Relaxed structures from a DFT study of interstitial Mg at the threading edge (a-type) dislocation in GaN (P63mc)

They can include metastable forms and reference structures, such as a clean host or a free molecule. Learned potentials proposed many of the starting structures, and made any amorphous part.

The defect in the dipole's cell (Ga340MgN340, charge +1, net moment 1 μB), relaxed in r2SCAN:
681
Lattice="27.1054 0 -0.0001 1.511 27.6512 -0.0001 0 0 10.3674" pbc="T T T"
Ga 12.817 1.772 -0.001
Ga 26.249 1.76 -0.001
Ga 2.558 1.944 -0.001
Ga 9.422 1.953 -0.001
Ga 5.994 2.121 0
Ga 4.13 4.717 0.01
Ga 7.855 4.734 0.011
Ga 27.197 10.036 0.001
Ga 11.892 10.123 0
Ga 3.006 10.384 0.001
Ga 8.977 10.427 0.001
Ga 5.99 10.621 0
Ga 10.525 13.12 -0.001
Ga 4.45 13.277 0.001
Ga 7.518 13.299 0.002
Ga 2.906 15.973 0
Ga 9.044 16.017 0.001
Ga 5.973 16.059 0.001
Ga 1.318 18.684 -0.001
Ga 10.6 18.749 0.001
Ga 4.398 18.8 0
Ga 7.506 18.82 0.001
Ga 15.371 21.315 -0.001
Ga 26.695 21.367 -0.001
Ga 2.731 21.506 -0.001
Ga 12.257 21.463 0
Ga 5.911 21.57 -0.001
Ga 9.094 21.553 0
Ga 17.458 23.913 0.002
Ga 24.612 23.937 0.001
Ga 14.092 24.104 0
Ga 27.997 24.132 0
Ga 15.929 26.671 0
Ga 26.15 26.679 0
Ga 2.454 26.861 0
Ga 12.54 26.854 0
Ga 5.838 27.006 -0.001
Ga 9.17 27.004 -0.001
Ga 21.024 20.397 0.36
N 5.207 7.795 1.936
N 6.784 7.806 1.937
N 17.975 9.814 1.942
N 21.077 9.78 1.942
N 14.902 9.948 1.945
N 24.171 9.857 1.942
N 27.214 10.049 1.943
N 11.873 10.138 1.945
N 3.037 10.373 1.926
N 8.94 10.416 1.927
N 5.987 10.65 1.912
N 19.524 12.56 1.932
N 22.573 12.582 1.932
N 16.499 12.698 1.939
N 25.584 12.77 1.937
N 13.504 12.906 1.942
N 1.437 13.061 1.935
N 10.53 13.13 1.937
N 4.438 13.291 1.931
N 7.526 13.312 1.932
N 21.036 15.289 1.91
N 18.04 15.423 1.93
N 24.026 15.469 1.929
N 15.074 15.674 1.94
N 26.98 15.775 1.937
N 12.081 15.874 1.94
N 2.89 15.987 1.938
N 9.055 16.029 1.939
N 5.971 16.067 1.939
N 19.578 18.082 1.914
N 22.478 18.103 1.912
N 16.674 18.43 1.936
N 25.379 18.491 1.935
N 13.664 18.619 1.942
N 1.302 18.696 1.941
N 4.392 18.804 1.944
N 7.509 18.824 1.944
N 10.611 18.759 1.944
N 19.52 1.523 1.961
N 16.189 1.584 1.965
N 22.858 1.572 1.965
N 26.254 1.733 1.963
N 12.812 1.75 1.964
N 2.563 1.92 1.966
N 9.416 1.933 1.966
N 5.994 2.098 1.975
N 17.881 4.275 1.958
N 21.163 4.262 1.958
N 24.471 4.336 1.96
N 14.585 4.37 1.96
N 0.732 4.499 1.965
N 11.238 4.537 1.966
N 4.17 4.711 1.978
N 7.814 4.73 1.979
N 19.523 7.008 1.951
N 22.733 7.03 1.951
N 16.321 7.071 1.952
N 25.957 7.144 1.953
N 13.115 7.208 1.954
N 2.1 7.36 1.951
N 9.882 7.411 1.952
N 18.502 21.146 1.966
N 23.548 21.172 1.966
N 15.421 21.31 1.955
N 26.646 21.355 1.954
N 2.715 21.496 1.952
N 9.1 21.548 1.951
N 12.275 21.458 1.952
N 5.909 21.562 1.951
N 17.479 23.884 1.974
N 24.589 23.901 1.973
N 14.104 24.076 1.961
N 27.986 24.097 1.961
N 4.213 24.239 1.959
N 10.791 24.225 1.959
N 7.505 24.283 1.958
N 19.346 26.445 1.974
N 22.716 26.446 1.973
N 15.925 26.641 1.965
N 26.154 26.643 1.964
N 2.454 26.828 1.962
N 12.541 26.827 1.963
N 5.834 26.982 1.965
N 9.174 26.982 1.965
N 21.029 23.584 2.065
Ga 19.762 19.875 2.53
Ga 22.291 19.896 2.529
Ga 17.851 0.656 2.589
Ga 21.189 0.655 2.589
Ga 14.47 0.826 2.592
Ga 24.585 0.825 2.592
Ga 0.888 1.008 2.594
Ga 11.082 1.009 2.594
Ga 4.307 1.178 2.593
Ga 7.679 1.179 2.593
Ga 16.22 3.429 2.591
Ga 19.519 3.368 2.589
Ga 22.826 3.416 2.591
Ga 12.885 3.585 2.593
Ga 26.179 3.564 2.593
Ga 2.475 3.748 2.602
Ga 9.503 3.764 2.601
Ga 5.994 3.964 2.608
Ga 17.909 6.115 2.59
Ga 21.132 6.101 2.59
Ga 14.688 6.21 2.591
Ga 24.369 6.173 2.59
Ga 0.52 6.328 2.594
Ga 11.454 6.371 2.594
Ga 3.793 6.511 2.607
Ga 8.197 6.533 2.608
Ga 19.519 8.844 2.591
Ga 16.402 8.91 2.592
Ga 22.647 8.866 2.591
Ga 25.753 8.978 2.595
Ga 13.324 9.05 2.595
Ga 1.696 9.185 2.602
Ga 10.294 9.243 2.601
Ga 4.605 9.57 2.609
Ga 7.383 9.587 2.609
Ga 17.977 11.643 2.59
Ga 21.056 11.606 2.589
Ga 24.129 11.687 2.591
Ga 14.942 11.79 2.592
Ga 27.152 11.892 2.593
Ga 11.944 11.991 2.592
Ga 3.006 12.201 2.595
Ga 8.974 12.245 2.596
Ga 5.988 12.417 2.6
Ga 19.508 14.372 2.586
Ga 22.575 14.394 2.586
Ga 16.488 14.529 2.59
Ga 25.589 14.601 2.589
Ga 13.515 14.756 2.589
Ga 1.444 14.895 2.59
Ga 10.525 14.966 2.592
Ga 4.449 15.101 2.595
Ga 7.507 15.122 2.595
Ga 21.035 17.061 2.589
Ga 18.027 17.234 2.59
Ga 24.039 17.28 2.589
Ga 15.104 17.522 2.587
Ga 26.959 17.614 2.587
Ga 12.097 17.713 2.59
Ga 2.875 17.813 2.592
Ga 5.957 17.892 2.592
Ga 9.046 17.855 2.592
Ga 16.887 20.26 2.609
Ga 25.173 20.315 2.609
Ga 1.168 20.522 2.594
Ga 13.803 20.453 2.593
Ga 4.329 20.633 2.591
Ga 10.666 20.591 2.591
Ga 7.502 20.654 2.591
Ga 19.15 22.93 2.599
Ga 22.912 22.951 2.599
Ga 15.729 23.132 2.586
Ga 26.347 23.173 2.586
Ga 2.582 23.324 2.588
Ga 12.41 23.289 2.588
Ga 5.87 23.395 2.589
Ga 9.135 23.381 2.589
Ga 21.03 25.496 2.594
Ga 17.59 25.719 2.588
Ga 24.48 25.733 2.588
Ga 14.193 25.906 2.591
Ga 27.896 25.925 2.591
Ga 4.173 26.075 2.59
Ga 7.504 26.122 2.59
Ga 10.829 26.063 2.59
N 20.232 19.88 4.443
N 21.823 19.893 4.443
N 17.912 6.124 4.543
N 21.127 6.111 4.543
N 14.708 6.215 4.543
N 24.349 6.182 4.543
N 0.45 6.326 4.542
N 11.528 6.364 4.543
N 3.568 6.495 4.529
N 8.428 6.514 4.529
N 19.516 8.842 4.535
N 16.403 8.903 4.536
N 22.643 8.863 4.535
N 13.338 9.037 4.536
N 25.741 8.969 4.534
N 1.665 9.165 4.535
N 10.327 9.218 4.537
N 4.541 9.536 4.511
N 7.45 9.553 4.512
N 17.969 11.632 4.529
N 21.056 11.597 4.529
N 24.139 11.675 4.529
N 14.935 11.776 4.533
N 27.16 11.877 4.532
N 11.937 11.969 4.535
N 3.007 12.188 4.525
N 8.975 12.229 4.526
N 5.989 12.371 4.516
N 19.502 14.356 4.518
N 22.584 14.378 4.518
N 16.487 14.523 4.527
N 25.594 14.595 4.526
N 13.507 14.736 4.533
N 1.451 14.882 4.529
N 10.516 14.95 4.531
N 4.456 15.079 4.527
N 7.499 15.099 4.528
N 21.037 17.03 4.502
N 18.074 17.249 4.516
N 23.996 17.296 4.515
N 15.128 17.507 4.532
N 26.938 17.603 4.53
N 12.103 17.699 4.536
N 2.869 17.8 4.534
N 9.042 17.842 4.535
N 5.952 17.881 4.534
N 13.867 20.444 4.547
N 28.211 20.517 4.546
N 4.309 20.632 4.543
N 10.683 20.586 4.544
N 7.5 20.653 4.543
N 5.867 23.406 4.549
N 9.136 23.391 4.549
N 17.843 0.692 4.557
N 21.197 0.693 4.557
N 14.465 0.854 4.556
N 24.589 0.857 4.555
N 0.891 1.04 4.557
N 11.079 1.037 4.557
N 4.313 1.215 4.563
N 7.672 1.214 4.563
N 19.519 3.39 4.551
N 22.828 3.441 4.551
N 16.216 3.452 4.552
N 12.886 3.605 4.553
N 26.178 3.59 4.553
N 2.472 3.773 4.563
N 9.508 3.786 4.564
N 5.994 4.034 4.58
N 17.086 20.24 4.554
N 24.978 20.297 4.553
N 19.175 22.934 4.584
N 22.89 22.957 4.583
N 15.751 23.132 4.553
N 26.327 23.176 4.552
N 2.573 23.336 4.55
N 12.418 23.297 4.551
N 21.031 25.57 4.585
N 17.59 25.741 4.558
N 24.48 25.76 4.557
N 14.193 25.927 4.555
N 27.895 25.95 4.555
N 4.176 26.102 4.555
N 7.504 26.143 4.554
N 10.825 26.086 4.555
Ga 4.88 7.717 5.101
Ga 7.114 7.733 5.102
Ga 19.519 1.543 5.183
Ga 16.19 1.606 5.182
Ga 22.856 1.598 5.182
Ga 12.819 1.768 5.183
Ga 26.246 1.756 5.183
Ga 2.555 1.938 5.185
Ga 9.425 1.947 5.184
Ga 5.994 2.12 5.183
Ga 17.883 4.286 5.18
Ga 21.159 4.274 5.18
Ga 14.595 4.38 5.179
Ga 24.46 4.351 5.179
Ga 0.706 4.507 5.179
Ga 11.265 4.54 5.178
Ga 4.121 4.727 5.189
Ga 7.864 4.744 5.189
Ga 19.521 7.01 5.179
Ga 22.716 7.033 5.179
Ga 16.336 7.071 5.179
Ga 25.905 7.144 5.179
Ga 13.169 7.205 5.178
Ga 1.942 7.35 5.185
Ga 10.044 7.397 5.185
Ga 17.974 9.805 5.182
Ga 21.072 9.773 5.181
Ga 14.911 9.938 5.182
Ga 24.161 9.851 5.183
Ga 27.19 10.043 5.184
Ga 11.897 10.126 5.184
Ga 3.007 10.377 5.183
Ga 8.973 10.417 5.183
Ga 5.989 10.583 5.173
Ga 19.518 12.546 5.182
Ga 22.577 12.569 5.182
Ga 16.493 12.688 5.181
Ga 25.588 12.763 5.181
Ga 13.499 12.89 5.182
Ga 1.443 13.056 5.182
Ga 10.527 13.122 5.183
Ga 4.45 13.27 5.184
Ga 7.516 13.29 5.185
Ga 21.036 15.263 5.189
Ga 18.046 15.419 5.179
Ga 24.022 15.466 5.179
Ga 15.068 15.657 5.181
Ga 26.988 15.764 5.182
Ga 12.074 15.859 5.183
Ga 2.899 15.974 5.184
Ga 9.045 16.015 5.185
Ga 5.97 16.058 5.184
Ga 19.635 18.101 5.182
Ga 22.423 18.122 5.183
Ga 16.706 18.408 5.19
Ga 25.351 18.473 5.191
Ga 13.681 18.602 5.185
Ga 1.286 18.683 5.186
Ga 10.613 18.748 5.185
Ga 4.385 18.798 5.185
Ga 7.506 18.818 5.184
Ga 18.79 21.129 5.194
Ga 23.266 21.156 5.194
Ga 15.527 21.298 5.181
Ga 26.544 21.348 5.181
Ga 2.679 21.498 5.182
Ga 9.108 21.549 5.182
Ga 12.311 21.455 5.182
Ga 5.899 21.565 5.182
Ga 21.03 23.694 5.224
Ga 17.498 23.901 5.19
Ga 24.572 23.923 5.19
Ga 14.12 24.086 5.182
Ga 27.969 24.113 5.183
Ga 10.796 24.236 5.182
Ga 4.207 24.254 5.182
Ga 7.505 24.294 5.182
Ga 19.342 26.484 5.186
Ga 22.721 26.487 5.186
Ga 15.933 26.663 5.185
Ga 26.145 26.67 5.185
Ga 12.546 26.845 5.184
Ga 2.448 26.851 5.184
Ga 5.836 27.001 5.182
Ga 9.172 26.998 5.182
N 19.52 1.523 7.148
N 16.187 1.587 7.147
N 22.86 1.575 7.147
N 26.255 1.733 7.147
N 12.811 1.751 7.147
N 17.881 4.275 7.142
N 21.163 4.262 7.141
N 24.472 4.337 7.143
N 14.584 4.371 7.144
N 0.732 4.498 7.147
N 11.238 4.536 7.148
N 19.523 7.009 7.135
N 22.733 7.031 7.135
N 16.321 7.071 7.136
N 25.957 7.145 7.138
N 13.115 7.208 7.139
N 2.101 7.358 7.144
N 9.881 7.409 7.145
N 17.976 9.815 7.127
N 21.077 9.782 7.126
N 14.902 9.948 7.128
N 24.17 9.859 7.126
N 27.214 10.049 7.127
N 11.872 10.137 7.129
N 3.036 10.373 7.113
N 8.94 10.416 7.113
N 5.987 10.653 7.09
N 19.525 12.565 7.118
N 22.572 12.587 7.117
N 16.499 12.699 7.121
N 25.584 12.771 7.119
N 13.504 12.906 7.126
N 1.438 13.061 7.12
N 10.53 13.13 7.122
N 4.438 13.293 7.114
N 7.527 13.314 7.115
N 21.035 15.305 7.11
N 18.04 15.426 7.109
N 24.026 15.471 7.108
N 15.072 15.674 7.124
N 26.982 15.775 7.121
N 12.08 15.874 7.124
N 2.89 15.988 7.121
N 9.055 16.03 7.122
N 5.971 16.068 7.122
N 19.566 18.126 7.088
N 22.49 18.146 7.088
N 16.666 18.425 7.122
N 25.387 18.486 7.121
N 13.663 18.617 7.125
N 1.303 18.694 7.124
N 4.392 18.804 7.126
N 7.509 18.824 7.127
N 10.611 18.758 7.126
N 18.56 21.116 7.106
N 23.49 21.142 7.106
N 15.437 21.309 7.12
N 26.63 21.354 7.119
N 2.71 21.496 7.129
N 9.101 21.548 7.132
N 12.28 21.458 7.129
N 5.908 21.562 7.132
N 17.464 23.883 7.15
N 24.605 23.901 7.148
N 14.102 24.075 7.141
N 27.988 24.096 7.141
N 4.213 24.239 7.141
N 10.79 24.225 7.141
N 7.505 24.283 7.141
N 15.924 26.641 7.148
N 26.156 26.643 7.148
N 2.455 26.828 7.145
N 12.54 26.827 7.146
N 5.835 26.982 7.148
N 9.174 26.981 7.149
N 2.564 1.921 7.151
N 9.416 1.934 7.152
N 5.994 2.098 7.159
N 4.169 4.713 7.16
N 7.814 4.732 7.16
N 5.212 7.797 7.151
N 6.778 7.808 7.151
N 21.03 23.616 7.216
N 19.333 26.454 7.151
N 22.729 26.455 7.151
Ga 21.035 17.109 7.745
Ga 17.846 0.662 7.779
Ga 21.195 0.661 7.779
Ga 14.469 0.827 7.775
Ga 24.587 0.826 7.776
Ga 0.889 1.009 7.777
Ga 11.081 1.01 7.777
Ga 4.308 1.179 7.775
Ga 7.678 1.179 7.775
Ga 16.218 3.432 7.775
Ga 19.519 3.37 7.774
Ga 22.828 3.418 7.775
Ga 12.883 3.586 7.776
Ga 26.181 3.566 7.776
Ga 2.479 3.753 7.78
Ga 9.5 3.769 7.78
Ga 5.994 3.966 7.782
Ga 17.909 6.116 7.774
Ga 21.133 6.102 7.774
Ga 14.687 6.211 7.774
Ga 24.37 6.174 7.774
Ga 0.524 6.328 7.771
Ga 11.45 6.371 7.77
Ga 3.821 6.527 7.772
Ga 8.17 6.548 7.773
Ga 19.519 8.845 7.774
Ga 16.402 8.911 7.776
Ga 22.647 8.867 7.775
Ga 25.753 8.979 7.777
Ga 13.324 9.05 7.777
Ga 1.697 9.183 7.78
Ga 10.292 9.241 7.78
Ga 4.61 9.556 7.763
Ga 7.378 9.573 7.762
Ga 17.978 11.646 7.773
Ga 21.056 11.609 7.773
Ga 24.129 11.69 7.774
Ga 14.942 11.79 7.774
Ga 27.152 11.892 7.774
Ga 11.944 11.991 7.775
Ga 3.008 12.2 7.774
Ga 8.973 12.243 7.775
Ga 5.988 12.416 7.774
Ga 19.507 14.381 7.77
Ga 22.576 14.403 7.77
Ga 16.49 14.531 7.769
Ga 25.588 14.602 7.769
Ga 13.514 14.755 7.772
Ga 1.445 14.895 7.773
Ga 10.524 14.966 7.774
Ga 4.45 15.101 7.777
Ga 7.507 15.123 7.777
Ga 18.04 17.247 7.757
Ga 24.027 17.292 7.757
Ga 15.101 17.52 7.774
Ga 26.962 17.612 7.775
Ga 12.096 17.714 7.773
Ga 2.877 17.813 7.775
Ga 5.957 17.892 7.775
Ga 9.045 17.856 7.775
Ga 19.887 19.938 7.779
Ga 22.166 19.958 7.777
Ga 16.911 20.256 7.754
Ga 25.148 20.311 7.755
Ga 1.161 20.523 7.765
Ga 13.809 20.454 7.764
Ga 4.328 20.634 7.77
Ga 10.667 20.591 7.769
Ga 7.502 20.655 7.771
Ga 19.079 22.889 7.807
Ga 22.982 22.912 7.806
Ga 15.716 23.127 7.773
Ga 26.36 23.168 7.773
Ga 2.585 23.323 7.77
Ga 12.407 23.288 7.769
Ga 5.871 23.394 7.771
Ga 9.135 23.381 7.771
Ga 21.03 25.547 7.796
Ga 17.585 25.717 7.777
Ga 24.485 25.732 7.777
Ga 14.191 25.906 7.773
Ga 27.898 25.925 7.774
Ga 4.174 26.075 7.773
Ga 7.504 26.122 7.773
Ga 10.828 26.063 7.773
N 17.832 0.709 9.744
N 21.208 0.711 9.744
N 14.461 0.861 9.739
N 24.594 0.866 9.738
N 0.896 1.05 9.74
N 11.074 1.046 9.74
N 4.315 1.221 9.746
N 7.671 1.219 9.746
N 19.519 3.395 9.735
N 22.832 3.448 9.735
N 16.212 3.458 9.735
N 12.882 3.609 9.737
N 26.181 3.594 9.736
N 2.479 3.784 9.745
N 9.5 3.796 9.746
N 17.91 6.125 9.727
N 21.129 6.113 9.727
N 14.702 6.216 9.727
N 24.354 6.184 9.726
N 0.463 6.325 9.723
N 11.514 6.362 9.724
N 3.627 6.503 9.717
N 8.367 6.523 9.718
N 19.516 8.842 9.719
N 16.401 8.902 9.719
N 22.644 8.863 9.718
N 13.33 9.033 9.719
N 25.747 8.967 9.718
N 1.68 9.161 9.718
N 10.315 9.216 9.719
N 4.564 9.552 9.689
N 7.43 9.572 9.689
N 17.968 11.63 9.713
N 21.056 11.598 9.712
N 24.14 11.673 9.713
N 14.926 11.765 9.715
N 27.171 11.865 9.715
N 11.93 11.964 9.718
N 3.016 12.183 9.707
N 8.969 12.228 9.708
N 5.99 12.386 9.695
N 19.499 14.36 9.704
N 22.588 14.382 9.703
N 16.463 14.496 9.708
N 25.619 14.568 9.707
N 13.493 14.725 9.716
N 1.466 14.871 9.712
N 10.509 14.945 9.715
N 4.461 15.079 9.71
N 7.499 15.102 9.71
N 21.037 17.074 9.678
N 17.99 17.188 9.689
N 24.081 17.234 9.689
N 15.078 17.487 9.717
N 26.987 17.583 9.715
N 12.08 17.692 9.718
N 2.891 17.795 9.716
N 9.035 17.84 9.718
N 5.958 17.879 9.717
N 19.578 19.825 9.729
N 22.48 19.852 9.728
N 16.794 20.23 9.704
N 25.266 20.289 9.704
N 13.765 20.442 9.72
N 1.204 20.515 9.719
N 4.34 20.632 9.723
N 10.65 20.586 9.723
N 7.499 20.653 9.724
N 23.066 22.892 9.749
N 15.692 23.143 9.743
N 26.386 23.19 9.742
N 2.595 23.344 9.734
N 12.396 23.304 9.734
N 5.872 23.41 9.732
N 9.13 23.395 9.732
N 21.032 25.655 9.731
N 17.581 25.754 9.744
N 24.49 25.774 9.743
N 14.183 25.941 9.738
N 27.906 25.965 9.737
N 4.181 26.109 9.738
N 7.504 26.149 9.737
N 10.82 26.094 9.738
N 5.994 4.038 9.761
N 19 22.86 9.751
Ga 22.526 18.045 10.35
Mg 21.032 23.661 10.326
Ga 19.52 1.545 10.361
Ga 16.187 1.612 10.366
Ga 22.86 1.604 10.366
Ga 17.882 4.287 10.363
Ga 21.16 4.276 10.363
Ga 14.593 4.383 10.363
Ga 24.462 4.354 10.363
Ga 0.708 4.505 10.365
Ga 11.262 4.539 10.364
Ga 19.521 7.01 10.363
Ga 22.718 7.034 10.363
Ga 16.333 7.07 10.362
Ga 25.91 7.144 10.362
Ga 13.162 7.204 10.362
Ga 1.944 7.346 10.365
Ga 10.043 7.396 10.365
Ga 4.797 7.801 10.357
Ga 7.196 7.821 10.358
Ga 17.973 9.804 10.365
Ga 21.073 9.773 10.365
Ga 24.164 9.849 10.366
Ga 14.906 9.932 10.366
Ga 19.518 12.547 10.364
Ga 22.577 12.569 10.364
Ga 16.484 12.673 10.365
Ga 25.598 12.746 10.365
Ga 13.493 12.883 10.364
Ga 1.448 13.05 10.365
Ga 21.037 15.28 10.352
Ga 18.014 15.385 10.363
Ga 24.054 15.431 10.363
Ga 15.052 15.645 10.363
Ga 27.003 15.751 10.363
Ga 12.066 15.855 10.366
Ga 19.532 18.021 10.352
Ga 16.645 18.399 10.358
Ga 25.41 18.465 10.358
Ga 13.648 18.601 10.366
Ga 18.368 21.134 10.362
Ga 23.683 21.168 10.363
Ga 10.784 24.245 10.366
Ga 4.218 24.263 10.366
Ga 7.504 24.3 10.366
Ga 19.362 26.489 10.361
Ga 22.701 26.492 10.36
